Relaxed structures from a DFT study of SiCl4 adsorbed on bare TiN(100)

They can include metastable forms and reference structures, such as a clean host or a free molecule. Learned potentials proposed many of the starting structures, and made any amorphous part.

A slab (Cl4N52SiTi52), relaxed in r2SCAN+rVV10 with the first 52 atoms held:
109
Lattice="10.77 0 0 0 10.77 0 0 0 27" pbc="T T F"
N 0 0 5
Ti 2.071 0.414 5
N 4.142 0.828 5
Ti 6.213 1.243 5
N 8.285 1.657 5
Ti 10.356 2.071 5
N 1.657 2.485 5
Ti 3.728 2.9 5
N 5.799 3.314 5
Ti 7.87 3.728 5
N 9.941 4.142 5
Ti 1.243 4.557 5
N 3.314 4.971 5
Ti 5.385 5.385 5
N 7.456 5.799 5
Ti 9.527 6.213 5
N 0.828 6.628 5
Ti 2.9 7.042 5
N 4.971 7.456 5
Ti 7.042 7.87 5
N 9.113 8.285 5
Ti 0.414 8.699 5
N 2.485 9.113 5
Ti 4.557 9.527 5
N 6.628 9.941 5
Ti 8.699 10.356 5
Ti 0 0 7.112
N 2.071 0.414 7.112
Ti 4.142 0.828 7.112
N 6.213 1.243 7.112
Ti 8.285 1.657 7.112
N 10.356 2.071 7.112
Ti 1.657 2.485 7.112
N 3.728 2.9 7.112
Ti 5.799 3.314 7.112
N 7.87 3.728 7.112
Ti 9.941 4.142 7.112
N 1.243 4.557 7.112
Ti 3.314 4.971 7.112
N 5.385 5.385 7.112
Ti 7.456 5.799 7.112
N 9.527 6.213 7.112
Ti 0.828 6.628 7.112
N 2.9 7.042 7.112
Ti 4.971 7.456 7.112
N 7.042 7.87 7.112
Ti 9.113 8.285 7.112
N 0.414 8.699 7.112
Ti 2.485 9.113 7.112
N 4.557 9.527 7.112
Ti 6.628 9.941 7.112
N 8.699 10.356 7.112
N 0 0.002 9.239
Ti 2.07 0.416 9.222
N 4.146 0.835 9.244
Ti 6.223 1.27 9.225
Ti 10.334 2.085 9.231
N 1.656 2.488 9.245
Ti 3.747 2.904 9.234
Ti 7.868 3.727 9.25
Ti 1.225 4.553 9.232
N 3.315 4.968 9.247
Ti 5.406 5.37 9.227
Ti 9.515 6.188 9.23
N 0.824 6.621 9.242
Ti 2.901 7.04 9.225
N 4.97 7.454 9.24
Ti 7.044 7.858 9.212
N 9.114 8.282 9.237
Ti 0.419 8.69 9.22
N 2.486 9.113 9.238
Ti 4.553 9.535 9.224
N 6.626 9.944 9.236
Ti 8.696 10.369 9.211
N 8.283 1.659 9.251
N 5.805 3.318 9.265
N 9.936 4.139 9.259
N 7.456 5.798 9.252
Ti 4.143 0.84 11.238
Ti 1.651 2.489 11.237
Ti 3.319 4.963 11.239
Ti 0.827 6.619 11.237
Ti 4.965 7.457 11.234
Ti 9.118 8.292 11.224
Ti 2.488 9.112 11.233
Ti 6.621 9.937 11.227
Ti 0.008 10.768 11.23
N 6.198 1.236 11.315
Ti 8.296 1.588 11.343
N 10.366 2.052 11.344
N 7.886 3.732 11.299
N 5.368 5.389 11.319
Ti 7.441 5.868 11.344
N 9.53 6.231 11.339
N 7.037 7.9 11.318
N 8.707 10.328 11.317
N 2.072 0.412 11.373
N 3.729 2.9 11.383
Ti 5.843 3.328 11.371
Ti 9.913 4.131 11.354
N 1.247 4.556 11.374
N 2.899 7.042 11.376
N 0.418 8.695 11.371
N 4.554 9.533 11.373
Cl 8.054 1.275 13.806
Cl 7.1 6.063 13.807
Si 7.224 3.598 13.906
Cl 9.484 4.05 13.876
Cl 6.913 3.536 15.962

A slab (Cl4N52SiTi52), relaxed in r2SCAN+rVV10 with the first 52 atoms held:
109
Lattice="10.77 0 0 0 10.77 0 0 0 27" pbc="T T F"
N 0 0 5
Ti 2.071 0.414 5
N 4.142 0.828 5
Ti 6.213 1.243 5
N 8.285 1.657 5
Ti 10.356 2.071 5
N 1.657 2.485 5
Ti 3.728 2.9 5
N 5.799 3.314 5
Ti 7.87 3.728 5
N 9.941 4.142 5
Ti 1.243 4.557 5
N 3.314 4.971 5
Ti 5.385 5.385 5
N 7.456 5.799 5
Ti 9.527 6.213 5
N 0.828 6.628 5
Ti 2.9 7.042 5
N 4.971 7.456 5
Ti 7.042 7.87 5
N 9.113 8.285 5
Ti 0.414 8.699 5
N 2.485 9.113 5
Ti 4.557 9.527 5
N 6.628 9.941 5
Ti 8.699 10.356 5
Ti 0 0 7.112
N 2.071 0.414 7.112
Ti 4.142 0.828 7.112
N 6.213 1.243 7.112
Ti 8.285 1.657 7.112
N 10.356 2.071 7.112
Ti 1.657 2.485 7.112
N 3.728 2.9 7.112
Ti 5.799 3.314 7.112
N 7.87 3.728 7.112
Ti 9.941 4.142 7.112
N 1.243 4.557 7.112
Ti 3.314 4.971 7.112
N 5.385 5.385 7.112
Ti 7.456 5.799 7.112
N 9.527 6.213 7.112
Ti 0.828 6.628 7.112
N 2.9 7.042 7.112
Ti 4.971 7.456 7.112
N 7.042 7.87 7.112
Ti 9.113 8.285 7.112
N 0.414 8.699 7.112
Ti 2.485 9.113 7.112
N 4.557 9.527 7.112
Ti 6.628 9.941 7.112
N 8.699 10.356 7.112
Ti 2.077 0.41 9.22
N 4.144 0.827 9.24
Ti 6.216 1.222 9.219
N 8.285 1.656 9.241
Ti 10.357 2.067 9.219
N 1.657 2.487 9.238
Ti 3.729 2.901 9.224
N 5.801 3.312 9.242
Ti 7.867 3.74 9.227
N 9.939 4.144 9.24
Ti 1.238 4.569 9.228
N 3.316 4.974 9.241
Ti 5.397 5.394 9.228
Ti 9.522 6.231 9.236
Ti 2.885 7.04 9.229
N 4.973 7.458 9.246
Ti 7.059 7.886 9.239
N 9.112 8.285 9.23
Ti 0.395 8.682 9.233
N 2.487 9.11 9.243
Ti 4.585 9.53 9.22
Ti 8.677 10.336 9.224
N 10.766 10.765 9.244
N 7.457 5.806 9.254
N 0.824 6.628 9.25
N 6.629 9.94 9.27
Ti 0.008 0.008 11.232
Ti 4.145 0.823 11.236
Ti 8.282 1.649 11.233
Ti 1.657 2.485 11.23
Ti 5.8 3.32 11.231
Ti 9.939 4.13 11.232
Ti 3.319 4.974 11.235
Ti 4.974 7.461 11.24
Ti 2.477 9.106 11.23
N 6.208 1.258 11.326
Ti 7.455 5.787 11.313
N 9.53 6.197 11.292
Ti 0.831 6.616 11.314
N 7.034 7.87 11.323
Ti 9.113 8.313 11.316
N 0.424 8.711 11.348
N 4.54 9.524 11.323
N 8.706 10.369 11.341
N 2.074 0.413 11.374
N 10.359 2.068 11.372
N 3.729 2.899 11.373
N 7.872 3.717 11.358
N 1.246 4.541 11.355
N 5.38 5.383 11.375
N 2.903 7.043 11.372
Ti 6.62 9.944 11.476
Si 9.252 7.56 13.836
Cl 6.521 9.973 13.799
Cl 0.435 6.508 13.94
Cl 7.83 5.887 13.966
Cl 9.185 8.292 15.764

A slab (Cl4N52SiTi52), relaxed in rev-vdW-DF2 with the first 52 atoms held:
109
Lattice="10.7851 0 0 0 10.7851 0 0 0 27.0378" pbc="T T F"
N 0 0 5.007
Ti 2.074 0.415 5.007
N 4.148 0.829 5.007
Ti 6.222 1.245 5.007
N 8.297 1.659 5.007
Ti 10.37 2.074 5.007
N 1.659 2.489 5.007
Ti 3.733 2.904 5.007
N 5.807 3.319 5.007
Ti 7.881 3.733 5.007
N 9.955 4.148 5.007
Ti 1.245 4.563 5.007
N 3.319 4.978 5.007
Ti 5.393 5.393 5.007
N 7.466 5.807 5.007
Ti 9.54 6.222 5.007
N 0.829 6.637 5.007
Ti 2.904 7.052 5.007
N 4.978 7.466 5.007
Ti 7.052 7.881 5.007
N 9.126 8.297 5.007
Ti 0.415 8.711 5.007
N 2.489 9.126 5.007
Ti 4.563 9.54 5.007
N 6.637 9.955 5.007
Ti 8.711 10.37 5.007
Ti 0 0 7.122
N 2.074 0.415 7.122
Ti 4.148 0.829 7.122
N 6.222 1.245 7.122
Ti 8.297 1.659 7.122
N 10.37 2.074 7.122
Ti 1.659 2.489 7.122
N 3.733 2.904 7.122
Ti 5.807 3.319 7.122
N 7.881 3.733 7.122
Ti 9.955 4.148 7.122
N 1.245 4.563 7.122
Ti 3.319 4.978 7.122
N 5.393 5.393 7.122
Ti 7.466 5.807 7.122
N 9.54 6.222 7.122
Ti 0.829 6.637 7.122
N 2.904 7.052 7.122
Ti 4.978 7.466 7.122
N 7.052 7.881 7.122
Ti 9.126 8.297 7.122
N 0.415 8.711 7.122
Ti 2.489 9.126 7.122
N 4.563 9.54 7.122
Ti 6.637 9.955 7.122
N 8.711 10.37 7.122
N 0 0.002 9.248
Ti 2.082 0.411 9.219
N 4.148 0.829 9.244
Ti 6.214 1.247 9.218
N 8.296 1.657 9.248
Ti 10.369 2.098 9.234
N 1.657 2.493 9.247
Ti 3.73 2.895 9.219
N 5.812 3.321 9.247
Ti 7.896 3.762 9.238
Ti 1.216 4.577 9.238
N 3.32 4.978 9.248
Ti 5.417 5.394 9.234
Ti 2.879 7.05 9.234
N 4.976 7.467 9.248
Ti 7.08 7.867 9.239
Ti 0.401 8.683 9.238
N 2.484 9.124 9.247
Ti 4.566 9.548 9.219
N 6.639 9.951 9.247
Ti 8.713 10.345 9.234
N 9.95 4.156 9.26
N 7.475 5.812 9.26
Ti 9.54 6.222 9.261
N 0.821 6.632 9.26
N 9.13 8.288 9.26
Ti 0.011 0.024 11.235
Ti 4.148 0.83 11.239
Ti 8.285 1.636 11.235
Ti 1.676 2.49 11.236
Ti 5.809 3.301 11.236
Ti 3.342 4.965 11.235
Ti 4.953 7.478 11.235
Ti 2.487 9.145 11.237
Ti 6.619 9.954 11.236
Ti 9.967 4.035 11.322
N 1.262 4.549 11.35
Ti 7.353 5.795 11.322
Ti 0.943 6.648 11.322
Ti 9.114 8.41 11.322
N 2.083 0.416 11.383
N 6.213 1.243 11.383
N 10.379 2.049 11.378
N 3.734 2.895 11.383
N 7.867 3.716 11.351
N 5.368 5.384 11.378
N 2.928 7.06 11.377
N 7.034 7.895 11.351
N 0.429 8.728 11.351
N 4.562 9.55 11.383
N 8.703 10.396 11.378
N 9.54 6.222 11.706
Si 9.54 6.222 13.445
Cl 9.975 4.056 13.906
Cl 7.375 5.787 13.905
Cl 0.922 6.657 13.905
Cl 9.106 8.388 13.906

A slab (Cl4N52SiTi52), relaxed in vdW-DF2 with the first 52 atoms held:
109
Lattice="11.0371 0 0 0 11.0371 0 0 0 27.6696" pbc="T T F"
N 0 0 5.124
Ti 2.122 0.424 5.124
N 4.245 0.849 5.124
Ti 6.367 1.274 5.124
N 8.491 1.698 5.124
Ti 10.613 2.122 5.124
N 1.698 2.547 5.124
Ti 3.821 2.972 5.124
N 5.943 3.396 5.124
Ti 8.065 3.821 5.124
N 10.188 4.245 5.124
Ti 1.274 4.67 5.124
N 3.396 5.094 5.124
Ti 5.519 5.519 5.124
N 7.641 5.943 5.124
Ti 9.763 6.367 5.124
N 0.849 6.792 5.124
Ti 2.972 7.217 5.124
N 5.094 7.641 5.124
Ti 7.217 8.065 5.124
N 9.339 8.491 5.124
Ti 0.424 8.915 5.124
N 2.547 9.339 5.124
Ti 4.67 9.763 5.124
N 6.792 10.188 5.124
Ti 8.915 10.613 5.124
Ti 0 0 7.288
N 2.122 0.424 7.288
Ti 4.245 0.849 7.288
N 6.367 1.274 7.288
Ti 8.491 1.698 7.288
N 10.613 2.122 7.288
Ti 1.698 2.547 7.288
N 3.821 2.972 7.288
Ti 5.943 3.396 7.288
N 8.065 3.821 7.288
Ti 10.188 4.245 7.288
N 1.274 4.67 7.288
Ti 3.396 5.094 7.288
N 5.519 5.519 7.288
Ti 7.641 5.943 7.288
N 9.763 6.367 7.288
Ti 0.849 6.792 7.288
N 2.972 7.217 7.288
Ti 5.094 7.641 7.288
N 7.217 8.065 7.288
Ti 9.339 8.491 7.288
N 0.424 8.915 7.288
Ti 2.547 9.339 7.288
N 4.67 9.763 7.288
Ti 6.792 10.188 7.288
N 8.915 10.613 7.288
Ti 2.131 0.417 9.438
Ti 6.359 1.281 9.437
Ti 10.609 2.16 9.443
Ti 3.813 2.962 9.438
Ti 5.556 5.522 9.443
Ti 2.934 7.213 9.443
Ti 4.677 9.772 9.438
Ti 8.919 10.575 9.443
N 0.002 -0.001 9.472
N 4.245 0.849 9.468
N 8.489 1.699 9.472
N 1.695 2.553 9.472
N 5.95 3.399 9.472
Ti 8.092 3.87 9.46
N 10.181 4.258 9.512
Ti 1.225 4.696 9.46
N 3.394 5.093 9.472
N 7.654 5.949 9.512
N 0.836 6.785 9.512
N 5.095 7.642 9.472
Ti 7.266 8.04 9.461
N 9.346 8.478 9.512
Ti 0.399 8.866 9.46
N 2.54 9.336 9.472
N 6.796 10.182 9.472
Ti 9.763 6.367 9.568
Ti 0.014 0.027 11.495
Ti 4.245 0.85 11.509
Ti 8.476 1.671 11.495
Ti 1.718 2.547 11.503
Ti 5.943 3.375 11.503
Ti 3.423 5.078 11.495
Ti 5.066 7.656 11.495
Ti 2.547 9.361 11.504
Ti 6.771 10.189 11.503
N 2.129 0.426 11.633
N 6.362 1.272 11.633
N 10.622 2.085 11.57
N 3.821 2.965 11.633
N 8.049 3.796 11.587
N 1.298 4.652 11.586
N 5.481 5.509 11.57
N 3.008 7.226 11.569
N 7.191 8.082 11.587
N 0.442 8.939 11.587
N 4.668 9.77 11.633
N 8.905 10.65 11.57
Ti 10.19 4.138 11.708
Ti 7.534 5.94 11.708
Ti 0.957 6.794 11.708
Ti 9.336 8.598 11.708
N 9.763 6.367 12.097
Si 9.763 6.367 14.048
Cl 10.276 3.773 14.148
Cl 7.169 5.854 14.147
Cl 1.322 6.881 14.147
Cl 9.251 8.962 14.148

A slab (Cl4N52SiTi52), relaxed in rev-vdW-DF2 with the first 52 atoms held:
109
Lattice="10.7851 0 0 0 10.7851 0 0 0 27.0378" pbc="T T F"
N 0 0 5.007
Ti 2.074 0.415 5.007
N 4.148 0.829 5.007
Ti 6.222 1.245 5.007
N 8.297 1.659 5.007
Ti 10.37 2.074 5.007
N 1.659 2.489 5.007
Ti 3.733 2.904 5.007
N 5.807 3.319 5.007
Ti 7.881 3.733 5.007
N 9.955 4.148 5.007
Ti 1.245 4.563 5.007
N 3.319 4.978 5.007
Ti 5.393 5.393 5.007
N 7.466 5.807 5.007
Ti 9.54 6.222 5.007
N 0.829 6.637 5.007
Ti 2.904 7.052 5.007
N 4.978 7.466 5.007
Ti 7.052 7.881 5.007
N 9.126 8.297 5.007
Ti 0.415 8.711 5.007
N 2.489 9.126 5.007
Ti 4.563 9.54 5.007
N 6.637 9.955 5.007
Ti 8.711 10.37 5.007
Ti 0 0 7.122
N 2.074 0.415 7.122
Ti 4.148 0.829 7.122
N 6.222 1.245 7.122
Ti 8.297 1.659 7.122
N 10.37 2.074 7.122
Ti 1.659 2.489 7.122
N 3.733 2.904 7.122
Ti 5.807 3.319 7.122
N 7.881 3.733 7.122
Ti 9.955 4.148 7.122
N 1.245 4.563 7.122
Ti 3.319 4.978 7.122
N 5.393 5.393 7.122
Ti 7.466 5.807 7.122
N 9.54 6.222 7.122
Ti 0.829 6.637 7.122
N 2.904 7.052 7.122
Ti 4.978 7.466 7.122
N 7.052 7.881 7.122
Ti 9.126 8.297 7.122
N 0.415 8.711 7.122
Ti 2.489 9.126 7.122
N 4.563 9.54 7.122
Ti 6.637 9.955 7.122
N 8.711 10.37 7.122
Ti 2.079 0.411 9.228
Ti 6.226 1.223 9.228
Ti 10.371 2.071 9.228
Ti 3.734 2.905 9.232
Ti 7.878 3.746 9.236
Ti 1.24 4.576 9.236
Ti 5.405 5.401 9.237
Ti 9.535 6.239 9.246
Ti 2.889 7.049 9.238
Ti 7.068 7.896 9.248
N 9.125 8.296 9.24
Ti 0.397 8.694 9.242
Ti 4.591 9.544 9.229
Ti 8.689 10.35 9.234
N 4.15 0.828 9.253
N 8.297 1.658 9.254
N 1.659 2.49 9.251
N 5.809 3.317 9.255
N 9.953 4.15 9.252
N 3.321 4.98 9.254
N 7.468 5.814 9.265
N 0.826 6.637 9.261
N 4.98 7.468 9.259
N 2.49 9.123 9.255
N 6.638 9.953 9.282
N 10.781 10.78 9.257
Ti 0.008 0.008 11.245
Ti 4.15 0.825 11.249
Ti 8.295 1.652 11.246
Ti 1.66 2.489 11.243
Ti 5.808 3.323 11.244
Ti 9.953 4.136 11.245
Ti 3.324 4.979 11.248
Ti 2.481 9.12 11.244
N 6.217 1.26 11.341
Ti 7.465 5.795 11.326
N 9.543 6.207 11.311
Ti 0.834 6.625 11.328
Ti 4.98 7.471 11.254
N 7.044 7.88 11.341
Ti 9.127 8.323 11.319
N 4.546 9.537 11.339
N 2.077 0.413 11.388
N 10.373 2.071 11.386
N 3.734 2.903 11.387
N 7.883 3.722 11.372
N 1.248 4.547 11.369
N 5.388 5.39 11.388
N 2.908 7.052 11.386
N 0.424 8.723 11.365
N 8.719 10.383 11.358
Ti 6.629 9.958 11.486
Cl 6.532 9.992 13.813
Cl 0.458 6.51 13.946
Si 9.265 7.575 13.851
Cl 7.829 5.878 13.975
Cl 9.209 8.285 15.807

A slab (Cl4N52SiTi52), relaxed in vdW-DF2 with the first 52 atoms held:
109
Lattice="11.0371 0 0 0 11.0371 0 0 0 27.6696" pbc="T T F"
N 0 0 5.124
Ti 2.122 0.424 5.124
N 4.245 0.849 5.124
Ti 6.367 1.274 5.124
N 8.491 1.698 5.124
Ti 10.613 2.122 5.124
N 1.698 2.547 5.124
Ti 3.821 2.972 5.124
N 5.943 3.396 5.124
Ti 8.065 3.821 5.124
N 10.188 4.245 5.124
Ti 1.274 4.67 5.124
N 3.396 5.094 5.124
Ti 5.519 5.519 5.124
N 7.641 5.943 5.124
Ti 9.763 6.367 5.124
N 0.849 6.792 5.124
Ti 2.972 7.217 5.124
N 5.094 7.641 5.124
Ti 7.217 8.065 5.124
N 9.339 8.491 5.124
Ti 0.424 8.915 5.124
N 2.547 9.339 5.124
Ti 4.67 9.763 5.124
N 6.792 10.188 5.124
Ti 8.915 10.613 5.124
Ti 0 0 7.288
N 2.122 0.424 7.288
Ti 4.245 0.849 7.288
N 6.367 1.274 7.288
Ti 8.491 1.698 7.288
N 10.613 2.122 7.288
Ti 1.698 2.547 7.288
N 3.821 2.972 7.288
Ti 5.943 3.396 7.288
N 8.065 3.821 7.288
Ti 10.188 4.245 7.288
N 1.274 4.67 7.288
Ti 3.396 5.094 7.288
N 5.519 5.519 7.288
Ti 7.641 5.943 7.288
N 9.763 6.367 7.288
Ti 0.849 6.792 7.288
N 2.972 7.217 7.288
Ti 5.094 7.641 7.288
N 7.217 8.065 7.288
Ti 9.339 8.491 7.288
N 0.424 8.915 7.288
Ti 2.547 9.339 7.288
N 4.67 9.763 7.288
Ti 6.792 10.188 7.288
N 8.915 10.613 7.288
Ti 2.132 0.419 9.443
Ti 6.372 1.244 9.45
Ti 10.614 2.119 9.442
Ti 3.822 2.973 9.449
N 4.246 0.847 9.477
N 8.491 1.696 9.479
N 1.698 2.548 9.477
N 5.945 3.395 9.482
Ti 8.06 3.837 9.456
N 10.185 4.246 9.477
Ti 1.267 4.688 9.456
N 3.4 5.098 9.481
Ti 5.536 5.531 9.456
N 7.642 5.951 9.492
Ti 9.756 6.389 9.477
N 0.844 6.792 9.486
Ti 2.952 7.214 9.457
N 5.096 7.642 9.485
Ti 7.238 8.086 9.48
N 9.338 8.491 9.469
Ti 0.401 8.891 9.466
N 2.548 9.335 9.482
Ti 4.71 9.768 9.451
N 6.794 10.186 9.497
Ti 8.881 10.586 9.458
N 11.033 11.032 9.483
Ti 0.015 0.016 11.51
Ti 4.243 0.845 11.515
Ti 8.488 1.687 11.512
Ti 1.699 2.552 11.51
Ti 5.943 3.4 11.512
Ti 10.184 4.226 11.51
Ti 3.407 5.096 11.516
Ti 5.095 7.646 11.52
Ti 2.536 9.332 11.51
N 2.124 0.424 11.641
N 6.361 1.287 11.598
N 10.616 2.119 11.64
N 3.821 2.971 11.64
N 8.067 3.809 11.629
N 1.278 4.652 11.624
N 5.513 5.515 11.645
Ti 7.638 5.923 11.608
N 9.768 6.348 11.56
Ti 0.857 6.773 11.611
N 2.976 7.217 11.64
N 7.206 8.072 11.599
Ti 9.34 8.53 11.602
N 0.434 8.93 11.618
N 4.655 9.762 11.598
N 8.921 10.626 11.618
Ti 6.774 10.193 11.807
Si 9.485 7.792 14.24
Cl 6.689 10.237 14.162
Cl 8.02 6.042 14.334
Cl 0.483 6.692 14.296
Cl 9.431 8.491 16.222
